Relaxed structures from a DFT study of an O vacancy near the interface of amorphous HfO2 on amorphous In3GaZn2O8

They can include metastable forms and reference structures, such as a clean host or a free molecule. Learned potentials proposed many of the starting structures, and made any amorphous part.

A reaction's end (Ga10H2Hf40In30O159Zn20, charge +2), relaxed in r2SCAN:
261
Lattice="11 0 0 0 11 0 0 0 26.6804" pbc="T T T"
In 1.703 9.249 0.227
O 4.359 5.605 0.266
O 5.002 10.923 0.509
O 3.44 8.19 0.658
Ga 0.718 4.075 0.758
In 9.533 1.804 0.942
O 10.45 5.387 0.932
O 0.451 7.701 1.056
Zn 4.907 1.68 1.31
O 6.985 5.32 1.448
O 8.852 7.354 1.532
Zn 6.904 7.452 1.54
O 7.408 9.665 1.468
O 0.457 2.554 1.802
In 9.568 9.401 1.78
O 0.631 10.142 1.861
O 1.899 4.974 1.978
In 3.636 6.425 2.034
In 4.75 9.445 1.959
In 1.719 0.918 2.113
Zn 7.173 0.356 2.402
Zn 5.908 4.102 2.436
In 8.856 5.276 2.377
Ga 0.72 6.41 2.4
O 9.184 0.404 2.484
O 3.433 2.088 2.517
O 6.408 2.259 2.452
O 5.319 7.57 2.749
O 9.092 3.201 2.777
O 3.027 10.344 2.932
O 2.119 7.29 3.247
Zn 2.997 3.776 3.361
O 4.567 4.984 3.435
O 5.686 10.66 3.536
O 10.482 5.934 3.673
In 1.46 9.156 3.718
Zn 4.114 0.727 3.92
O 10.213 9.076 3.878
Zn 7.695 2.453 3.981
In 10.928 3.397 4.005
O 0.645 1.27 4.209
O 7.856 5.627 4.253
In 9.889 0.114 4.532
In 5.709 6.57 4.673
In 9.192 7.375 4.71
O 1.789 3.926 4.819
O 7.227 8.109 4.796
O 7.933 0.677 4.918
In 6.578 9.929 5.349
O 3.436 1.354 5.529
O 6.998 3.096 5.684
O 9.733 3.644 5.653
O 3.789 6.905 5.668
O 1.795 9.258 5.755
Ga 8.034 4.653 5.88
In 1.485 1.19 6.242
In 2.563 5.263 6.246
O 4.679 9.724 6.323
O 6.277 5.521 6.373
O 10.633 0.06 6.504
Ga 3.312 8.459 6.536
O 9.843 7.971 6.569
Zn 5.452 3.587 6.895
Ga 4.202 0.414 6.953
In 7.581 1.43 6.977
Zn 0.29 9.179 6.999
O 7.428 10.353 7.206
O 5.522 1.571 7.423
O 8.791 5.331 7.448
O 3.782 4.238 7.519
O 0.961 5.555 7.471
In 10.541 3.99 7.68
O 2.663 0.296 7.915
O 0.819 2.274 7.933
Ga 9.118 7.065 7.961
O 9.047 2.331 8.079
Zn 6.335 6.068 8.192
O 2.812 8.096 8.271
In 10.28 0.589 8.571
O 6.308 4.085 8.798
O 7.507 7.564 8.757
O 0.46 9.776 8.862
Zn 1.445 6.732 8.984
In 6.996 9.678 9.105
O 10.398 7.034 9.291
Zn 5.391 1.314 9.447
Zn 2.104 1.942 9.371
In 2.598 9.795 9.541
In 4.289 4.466 9.578
O 4.937 10.38 9.593
O 7.262 1.212 9.691
O 9.025 10.04 9.733
In 7.991 3.37 9.761
O 10.025 4.25 9.801
O 5.259 6.427 9.844
O 3.96 2.446 9.893
O 2.628 5.667 10.243
Ga 10.488 8.81 10.267
O 10.415 1.21 10.526
O 1.324 8.05 10.709
O 2.301 0.459 10.762
Ga 9.792 5.92 10.785
In 6.999 7.074 11.023
In 3.754 7.209 11.113
In 8.501 0.576 11.243
O 1.644 2.969 11.203
O 7.997 5.27 11.166
O 6.62 9.1 11.17
O 9.157 7.674 11.34
In 10.595 3.044 11.586
O 3.523 9.162 11.631
Ga 5.128 10.134 11.574
Zn 0.742 0.4 11.849
O 8.485 2.698 11.771
In 3.556 1.924 11.944
O 4.057 4.089 12.086
In 2.029 4.803 12.111
O 10.796 9.711 12.089
O 5.431 0.892 12.231
O 10.868 5.255 12.181
O 5.386 6.785 12.558
In 1.362 8.388 12.796
Zn 8.075 4.234 12.898
O 8.05 10.703 13.029
In 9.131 8.812 13.109
O 10.837 1.535 13.171
O 2.584 6.613 13.208
Ga 5 5.11 13.251
O 2.645 1.024 13.621
O 5.213 9.862 13.695
O 6.42 4.111 13.785
O 10.724 7.536 13.884
O 1.245 3.959 13.973
Zn 5.871 8.055 14.022
O 7.723 7.698 14.056
Hf 6.387 0.409 14.211
O 9.215 4.631 14.411
Hf 10.995 5.622 14.37
Zn 3.402 10.383 14.381
Zn 9.807 0.751 14.681
Hf 1.205 2.065 14.698
O 2.248 8.796 14.714
O 4.356 5.305 15.003
O 5.233 1.946 15.081
Hf 3.177 6.992 15.327
O 0.535 0.005 15.404
O 8.127 0.377 15.396
Zn 8.304 6.729 15.551
O 10.436 2.448 15.694
Hf 5.862 3.9 15.748
O 4.91 8.005 15.718
O 1.513 5.941 15.834
O 5.877 10.771 16.196
O 2.493 2.401 16.25
O 10.018 5.969 16.27
O 7.53 2.784 16.355
Hf 9.259 3.899 16.419
O 7.031 5.418 16.388
O 3.175 10.706 16.371
Hf 1.369 9.762 16.661
Hf 4.381 1.241 16.82
O 7.669 7.952 17.038
Hf 7.86 0.906 17.302
O 2.559 7.816 17.308
O 10.859 8.281 17.324
Hf 5.871 8.966 17.261
O 4.735 3.433 17.368
O 0.145 4.117 17.611
Hf 0.646 6.395 17.637
O 9.597 10.684 17.662
Hf 1.998 3.284 17.943
O 8.656 4.617 18.25
O 5.989 1.296 18.29
Hf 9.106 8.806 18.291
O 9.218 2.025 18.375
Hf 7.096 5.999 18.355
O 5.337 7.308 18.394
O 7.309 10.066 18.485
O 1.394 10.606 18.522
O 3.394 1.876 18.683
O 2.225 5.177 18.703
O 4.653 9.797 18.763
O 0.855 2.084 19.106
Hf 3.545 8.06 19.171
Hf 10.488 0.511 19.325
Hf 5.239 2.983 19.413
Hf 10.071 3.651 19.449
O 8.376 7.177 19.439
O 6.132 4.741 19.469
O 10.708 5.869 19.518
O 1.505 7.706 19.739
O 10.163 9.368 19.933
Hf 2.649 0.533 20.046
Hf 6.266 0.002 20.127
O 6.827 2.23 20.5
Hf 1.575 5.77 20.614
O 3.718 6.619 20.6
O 4.59 1.045 20.747
O 9.899 1.958 20.825
O 8.777 4.479 20.818
O 3.005 9.575 20.76
O 0.778 0.113 21.016
O 0.593 3.991 20.992
O 8.051 10.853 20.982
O 4.35 3.71 21.139
Hf 9.347 6.385 21.103
Hf 0.762 9.034 21.203
O 2.388 1.921 21.577
O 5.882 9.643 21.691
Hf 7.426 3.455 21.924
O 0.176 6.984 21.895
Hf 0.475 2.138 22.019
O 7.98 7.635 21.983
Hf 4.444 5.537 22.165
O 6.472 5.187 22.398
O 2.338 5.666 22.507
Hf 7.987 9.578 22.469
Hf 4.115 2.19 22.644
Hf 4.063 9.236 22.626
O 10.112 9.361 22.73
O 2.025 8.632 22.857
O 9.028 5.584 23.057
O 4.016 0.142 23.182
O 6.145 2.266 23.195
O 4.821 7.368 23.24
O 8.641 2.91 23.528
O 4.107 4.099 23.628
O 0.536 0.694 23.687
O 0.425 3.282 23.741
Hf 7.343 6.614 23.722
Hf 1.41 6.94 23.762
O 8.521 10.95 24.086
O 7.301 8.594 24.291
Hf 9.874 4.353 24.459
Hf 7.454 1.595 24.636
O 3.078 1.946 24.555
Hf 10.408 10.213 24.564
O 3.846 9.23 24.84
O 6.065 0.134 24.893
O 0.053 5.969 24.93
O 5.875 5.882 24.985
O 2.842 6.276 25.021
O 0.559 8.545 25.205
Hf 4.041 0.203 25.276
Hf 1.052 1.854 25.271
Hf 3.643 4.326 25.533
O 8.523 5.991 25.485
Hf 4.533 7.371 25.537
H 7.312 3.415 25.775
O 10.714 0.553 26.137
O 10.297 3.162 26.108
Hf 7.206 9.827 26.07
O 1.935 3.579 26.182
O 9.232 9.128 26.158
H 5.878 3.027 26.267
Zn 6.997 4.974 26.266
O 4.926 2.813 26.362
Hf 10.06 7.145 26.352
O 2.296 0.328 26.478
O 7.861 0.997 26.56
O 6.031 8.241 26.613

A reaction's end (Ga10H2Hf40In30O159Zn20, charge +2), relaxed in r2SCAN:
261
Lattice="11 0 0 0 11 0 0 0 26.6804" pbc="T T T"
O 7.806 0.993 0.007
H 7.368 3.346 0.154
In 1.776 9.245 0.16
O 5.02 10.869 0.488
O 4.557 4.944 0.566
O 3.507 8.107 0.582
Ga 0.819 4.111 0.746
O 10.49 5.393 0.934
In 9.589 1.836 0.968
O 0.57 7.684 1.011
Zn 5.032 1.741 1.109
O 7.421 9.62 1.491
O 8.992 7.428 1.625
O 7.025 5.607 1.745
O 0.528 2.602 1.837
In 9.672 9.463 1.768
O 0.719 10.146 1.809
O 1.966 5.01 1.971
In 3.705 6.375 1.965
In 4.719 9.45 1.956
In 1.781 0.943 2.075
Zn 5.757 4.193 2.086
Zn 7.191 0.428 2.221
O 6.434 2.373 2.332
Zn 7.134 7.782 2.281
O 3.533 2.113 2.378
In 8.933 5.277 2.422
Ga 0.804 6.443 2.401
O 9.215 0.411 2.469
O 9.123 3.199 2.792
O 5.225 7.623 2.831
O 3.064 10.395 2.934
O 2.213 7.338 3.202
Zn 3.073 3.762 3.324
O 4.608 4.989 3.471
O 5.751 10.729 3.453
O 10.6 5.926 3.683
In 1.534 9.182 3.723
Zn 4.205 0.827 3.826
Zn 7.615 2.495 3.924
O 10.318 9.122 3.89
In 10.986 3.394 4.004
O 0.696 1.258 4.199
O 8.017 5.676 4.348
O 7.338 8.179 4.397
In 9.917 0.152 4.528
In 5.699 6.486 4.657
In 9.319 7.389 4.698
O 1.869 3.88 4.798
O 7.958 0.716 4.886
In 6.635 9.924 5.234
O 3.493 1.337 5.471
O 7.056 3.122 5.687
O 9.827 3.647 5.68
O 3.826 6.874 5.701
O 1.842 9.232 5.771
Ga 8.129 4.65 5.909
In 1.546 1.19 6.224
In 2.608 5.225 6.229
O 4.745 9.69 6.253
O 6.357 5.572 6.379
O 10.676 0.069 6.501
Ga 3.364 8.441 6.54
O 9.847 7.988 6.583
Ga 4.266 0.387 6.878
In 7.632 1.403 6.941
Zn 5.515 3.584 6.892
Zn 0.321 9.188 6.989
O 7.451 10.305 7.127
O 5.572 1.549 7.39
O 3.841 4.223 7.512
O 8.842 5.305 7.505
O 1.017 5.547 7.465
In 10.605 3.98 7.699
O 2.74 0.286 7.871
O 0.875 2.257 7.936
Ga 9.152 7.053 7.975
O 9.081 2.313 8.071
Zn 6.352 6.078 8.202
O 2.884 8.092 8.289
In 10.335 0.59 8.572
O 6.34 4.078 8.793
O 7.541 7.569 8.76
O 0.516 9.772 8.858
Zn 1.495 6.731 8.97
In 7.043 9.694 9.069
O 10.45 7.033 9.291
Zn 5.411 1.306 9.407
Zn 2.143 1.945 9.38
In 2.656 9.812 9.522
In 4.322 4.458 9.578
O 4.973 10.366 9.581
O 7.285 1.164 9.66
In 8.034 3.364 9.73
O 9.072 10.036 9.707
O 10.072 4.236 9.812
O 5.287 6.426 9.846
O 3.997 2.438 9.9
O 2.655 5.651 10.241
Ga 10.534 8.811 10.261
O 10.442 1.203 10.534
O 1.387 8.046 10.717
O 2.33 0.456 10.759
Ga 9.824 5.918 10.779
In 7.026 7.093 11.023
O 8.023 5.281 11.141
In 3.759 7.226 11.079
In 8.52 0.566 11.232
O 1.665 2.956 11.214
O 6.686 9.129 11.166
O 9.194 7.677 11.331
In 10.615 3.032 11.607
Ga 5.179 10.142 11.561
O 8.498 2.696 11.741
O 3.582 9.17 11.653
Zn 0.772 0.401 11.861
In 3.584 1.917 11.958
O 4.073 4.082 12.084
In 2.049 4.791 12.117
O 10.827 9.704 12.08
O 5.457 0.888 12.242
O 10.893 5.258 12.18
O 5.39 6.793 12.546
In 1.377 8.375 12.804
Zn 8.077 4.237 12.859
O 8.093 10.741 13.05
In 9.143 8.822 13.098
O 10.832 1.511 13.195
Ga 5.021 5.115 13.232
O 2.571 6.591 13.233
O 2.635 1.032 13.631
O 5.26 9.876 13.731
O 6.431 4.093 13.755
O 10.727 7.543 13.887
O 1.228 3.937 13.975
O 7.725 7.698 14.026
Zn 5.867 8.048 14.026
Hf 6.419 0.408 14.249
O 9.21 4.646 14.379
Hf 10.997 5.622 14.356
Zn 3.424 10.383 14.357
Zn 9.807 0.719 14.714
Hf 1.187 2.047 14.73
O 2.265 8.784 14.72
O 4.365 5.288 14.988
O 5.197 1.939 15.066
Hf 3.173 6.957 15.333
O 0.54 0.02 15.485
O 8.165 0.25 15.464
Zn 8.281 6.752 15.543
O 10.38 2.45 15.713
Hf 5.856 3.881 15.719
O 4.895 8.003 15.714
O 1.487 5.916 15.838
O 5.896 10.823 16.25
O 2.399 2.404 16.34
O 7.527 2.727 16.324
O 9.994 5.976 16.266
O 3.222 10.703 16.323
Hf 9.198 3.929 16.374
O 7.026 5.406 16.354
Hf 1.433 9.719 16.672
Hf 4.346 1.277 16.83
O 7.638 7.966 17.029
Hf 7.805 0.87 17.336
O 2.534 7.76 17.303
O 10.842 8.284 17.331
Hf 5.845 8.976 17.275
O 4.798 3.393 17.351
Hf 0.604 6.375 17.631
O 10.973 4.062 17.666
O 9.569 10.731 17.932
Hf 1.757 3.155 18.062
O 8.543 4.594 18.224
O 5.934 1.292 18.33
Hf 7.007 6.012 18.344
Hf 9.099 8.779 18.292
O 5.265 7.341 18.372
O 7.269 10.053 18.504
O 1.766 10.316 18.544
O 3.305 1.905 18.715
O 8.936 1.98 18.685
O 2.098 5.068 18.717
O 4.699 9.814 18.858
Hf 3.455 8.147 19.174
O 0.633 1.942 19.273
Hf 5.186 3.019 19.407
O 8.278 7.178 19.428
Hf 9.89 3.668 19.482
O 5.984 4.819 19.471
O 10.637 5.909 19.509
Hf 9.874 0.443 19.845
O 1.456 7.698 19.763
Hf 2.493 0.524 20.016
O 10.051 9.194 20.048
Hf 6.171 0.011 20.116
O 6.739 2.268 20.55
O 3.661 6.648 20.549
Hf 1.537 5.771 20.618
O 4.501 1.024 20.726
O 8.618 4.587 20.779
O 2.937 9.607 20.845
O 8.123 10.869 20.924
O 0.57 0.088 21.034
O 0.489 4.018 20.983
O 4.172 3.725 21.057
Hf 9.309 6.441 21.086
O 9.578 2.151 21.206
Hf 0.721 8.99 21.261
O 2.3 1.89 21.614
O 5.906 9.726 21.752
O 0.16 6.973 21.937
Hf 7.554 3.326 22.008
O 7.94 7.634 22.031
Hf 0.423 2.22 22.054
Hf 4.465 5.511 22.061
O 6.475 5.079 22.413
O 2.358 5.644 22.503
Hf 4.08 2.207 22.564
Hf 4.016 9.293 22.631
Hf 7.927 9.588 22.561
O 10.035 9.395 22.776
O 2.013 8.582 22.898
O 6.11 2.156 23.114
O 9.037 5.521 23.054
O 3.961 0.192 23.197
O 4.78 7.388 23.186
O 4.167 4.109 23.557
O 0.489 0.745 23.711
Hf 7.338 6.507 23.71
O 0.35 3.326 23.752
Hf 1.486 6.869 23.819
O 8.394 3.011 23.958
O 8.436 10.971 24.17
O 7.3 8.503 24.312
O 3.057 2.051 24.513
Hf 9.834 4.393 24.557
Hf 10.342 10.274 24.597
Hf 7.112 1.616 24.846
O 3.814 9.289 24.817
O 6.051 10.91 24.844
O 5.816 5.858 25.014
O 0.065 5.988 24.963
O 2.939 6.236 25.134
O 0.542 8.574 25.207
Hf 4.069 0.343 25.266
Hf 1.037 1.899 25.288
Hf 4.51 7.473 25.371
Hf 3.9 4.027 25.515
O 8.502 6.009 25.529
O 5.239 2.366 25.878
Hf 7.197 9.707 26.085
O 10.715 0.586 26.184
O 10.403 3.182 26.162
O 2.051 3.566 26.191
O 9.236 9.133 26.181
O 2.319 0.357 26.432
H 7.702 3.858 26.399
Hf 10.115 7.178 26.387
Zn 6.81 6.101 26.648
O 6.078 8.07 26.61

A reaction's end (Ga10H2Hf40In30O159Zn20, charge +2), relaxed in HSE06:
261
Lattice="11 0 0 0 11 0 0 0 26.6804" pbc="T T T"
In 1.693 9.248 0.227
O 4.348 5.652 0.261
O 4.967 10.952 0.538
O 3.441 8.224 0.659
Ga 0.711 4.073 0.757
In 9.551 1.797 0.934
O 10.448 5.39 0.936
O 0.458 7.7 1.042
Zn 4.899 1.71 1.329
O 7.011 5.337 1.455
O 8.858 7.375 1.523
Zn 6.903 7.478 1.539
O 7.421 9.68 1.454
O 0.469 2.537 1.784
In 9.566 9.415 1.782
O 0.627 10.141 1.861
O 1.898 4.991 1.956
In 3.64 6.456 2.03
In 4.727 9.469 1.97
In 1.722 0.911 2.101
Zn 7.165 0.361 2.4
Zn 5.925 4.126 2.435
In 8.871 5.29 2.391
Ga 0.721 6.417 2.389
O 9.184 0.418 2.482
O 3.417 2.087 2.539
O 6.414 2.277 2.468
O 5.312 7.6 2.75
O 9.127 3.222 2.796
O 3.005 10.35 2.945
O 2.118 7.31 3.22
Zn 2.991 3.807 3.33
O 4.57 5.012 3.413
O 5.675 10.669 3.545
O 10.471 5.996 3.661
In 1.448 9.155 3.715
Zn 4.088 0.73 3.938
O 10.203 9.098 3.878
Zn 7.714 2.456 3.983
In 10.936 3.378 4.031
O 0.629 1.279 4.234
O 7.868 5.643 4.259
In 9.885 0.12 4.532
In 5.696 6.583 4.677
In 9.178 7.397 4.704
O 1.784 3.985 4.783
O 7.212 8.117 4.801
O 7.937 0.67 4.919
In 6.565 9.932 5.35
O 3.407 1.322 5.561
O 7.02 3.099 5.69
O 9.749 3.67 5.662
O 3.773 6.902 5.673
O 1.781 9.253 5.745
Ga 8.041 4.661 5.878
In 1.473 1.127 6.268
In 2.554 5.258 6.252
O 4.67 9.719 6.32
O 6.28 5.529 6.357
O 10.618 0.042 6.508
Ga 3.297 8.46 6.532
O 9.839 7.938 6.566
Zn 5.466 3.591 6.902
Ga 4.202 0.4 6.977
In 7.576 1.429 6.97
Zn 0.272 9.165 6.998
O 7.399 10.363 7.205
O 5.522 1.571 7.412
O 3.798 4.266 7.514
O 8.783 5.311 7.461
O 0.971 5.516 7.495
In 10.54 3.969 7.684
O 2.666 0.266 7.938
O 0.815 2.248 7.929
Ga 9.123 7.039 7.963
O 9.049 2.304 8.066
Zn 6.342 6.054 8.187
O 2.784 8.105 8.262
In 10.268 0.58 8.577
O 7.511 7.555 8.747
O 6.311 4.083 8.808
O 0.433 9.769 8.865
Zn 1.45 6.718 8.997
In 7.003 9.654 9.097
O 10.392 7.02 9.298
Zn 5.404 1.326 9.443
Zn 2.105 1.922 9.376
In 4.285 4.466 9.565
In 2.568 9.771 9.556
O 4.988 10.393 9.572
O 7.272 1.271 9.719
O 9.006 10.048 9.739
In 7.998 3.369 9.758
O 10.016 4.236 9.796
O 5.258 6.41 9.848
O 3.961 2.455 9.896
O 2.644 5.669 10.265
Ga 10.474 8.805 10.274
O 10.408 1.198 10.528
O 1.301 8.059 10.718
O 2.302 0.443 10.767
Ga 9.791 5.908 10.788
In 6.995 7.056 11.004
In 3.779 7.184 11.145
In 8.495 0.591 11.243
O 1.641 2.965 11.201
O 8.002 5.272 11.166
O 6.613 9.066 11.155
O 9.153 7.669 11.334
Ga 5.139 10.127 11.541
In 10.602 3.033 11.575
O 3.548 9.143 11.565
O 8.509 2.708 11.773
Zn 0.734 0.391 11.852
In 3.555 1.916 11.936
O 4.043 4.072 12.11
In 2.031 4.788 12.114
O 10.789 9.698 12.105
O 5.418 0.876 12.221
O 10.873 5.238 12.174
O 5.402 6.759 12.564
In 1.331 8.349 12.798
Zn 8.069 4.224 12.903
O 8.036 10.697 13.007
In 9.117 8.807 13.09
O 10.851 1.542 13.175
O 2.6 6.612 13.192
Ga 4.991 5.093 13.263
O 2.657 1.033 13.615
O 5.205 9.858 13.685
O 6.414 4.101 13.791
O 10.707 7.511 13.869
O 1.256 3.966 13.972
Zn 5.874 8.055 14.013
O 7.732 7.742 14.094
Hf 6.386 0.397 14.201
O 9.209 4.632 14.42
Hf 10.989 5.605 14.369
Zn 3.396 10.379 14.375
Zn 9.821 0.773 14.703
Hf 1.22 2.066 14.692
O 2.237 8.788 14.697
O 4.361 5.307 15.013
O 5.248 1.937 15.087
Hf 3.178 6.994 15.327
O 0.55 0.017 15.416
O 8.125 0.396 15.38
Zn 8.304 6.729 15.56
O 10.457 2.47 15.689
O 4.908 8.003 15.715
Hf 5.872 3.893 15.754
O 1.509 5.951 15.827
O 5.888 10.766 16.197
O 2.499 2.397 16.254
O 10.024 5.959 16.271
O 7.535 2.783 16.366
Hf 9.262 3.898 16.432
O 7.04 5.409 16.398
O 3.183 10.701 16.367
Hf 1.379 9.762 16.662
Hf 4.387 1.241 16.819
O 7.667 7.939 17.062
Hf 7.857 0.9 17.294
O 2.561 7.817 17.306
O 10.858 8.279 17.331
Hf 5.87 8.96 17.263
O 4.746 3.414 17.366
O 0.146 4.119 17.62
Hf 0.642 6.388 17.632
O 9.586 10.68 17.661
Hf 1.996 3.281 17.941
O 5.991 1.288 18.295
O 8.665 4.62 18.258
Hf 9.106 8.806 18.299
O 9.233 2.024 18.358
Hf 7.101 5.998 18.361
O 5.34 7.302 18.395
O 7.306 10.062 18.483
O 1.395 10.612 18.516
O 3.4 1.883 18.685
O 2.219 5.175 18.7
O 4.657 9.78 18.764
O 0.869 2.084 19.107
Hf 3.548 8.048 19.174
Hf 10.499 0.513 19.311
Hf 5.244 2.973 19.417
O 8.382 7.176 19.449
Hf 10.072 3.648 19.455
O 6.136 4.729 19.459
O 10.712 5.868 19.526
O 1.511 7.704 19.741
O 10.17 9.385 19.928
Hf 2.65 0.539 20.045
Hf 6.26 10.991 20.127
O 6.822 2.227 20.509
Hf 1.573 5.771 20.613
O 3.711 6.602 20.6
O 4.587 1.039 20.746
O 9.914 1.948 20.809
O 8.778 4.469 20.828
O 3.004 9.575 20.755
O 0.788 0.117 21.007
O 0.593 3.987 20.99
O 8.035 10.847 20.985
Hf 9.349 6.378 21.106
O 4.381 3.704 21.159
Hf 0.766 9.037 21.197
O 2.396 1.922 21.582
O 5.88 9.636 21.693
Hf 7.404 3.465 21.926
O 0.179 6.991 21.89
Hf 0.48 2.134 22.012
O 7.989 7.633 21.989
Hf 4.434 5.538 22.181
O 6.467 5.203 22.402
O 2.331 5.67 22.508
Hf 7.99 9.575 22.468
Hf 4.064 9.242 22.628
Hf 4.12 2.185 22.654
O 10.112 9.368 22.729
O 2.024 8.637 22.85
O 9.029 5.587 23.055
O 4.032 0.145 23.193
O 6.147 2.271 23.206
O 4.81 7.373 23.236
O 8.627 2.927 23.532
O 4.099 4.098 23.641
O 0.538 0.697 23.682
O 0.413 3.272 23.738
Hf 7.347 6.617 23.72
Hf 1.408 6.951 23.758
O 8.514 10.944 24.092
O 7.31 8.596 24.287
Hf 9.873 4.361 24.459
Hf 7.46 1.601 24.639
O 3.082 1.934 24.568
Hf 10.413 10.218 24.559
O 3.848 9.233 24.831
O 6.064 0.151 24.928
O 0.051 5.978 24.925
O 5.875 5.9 24.986
O 2.844 6.293 25.013
O 0.564 8.554 25.201
Hf 4.036 0.195 25.289
Hf 1.054 1.862 25.262
Hf 3.631 4.358 25.539
O 8.531 5.984 25.475
Hf 4.537 7.388 25.541
H 7.293 3.413 25.772
O 10.714 0.565 26.122
O 10.296 3.17 26.11
Hf 7.229 9.832 26.059
O 1.927 3.592 26.172
O 9.248 9.133 26.154
H 5.856 3.05 26.263
Zn 6.997 4.997 26.272
O 4.91 2.882 26.416
Hf 10.06 7.148 26.358
O 2.283 0.313 26.479
O 7.883 1.011 26.555
O 6.038 8.263 26.602
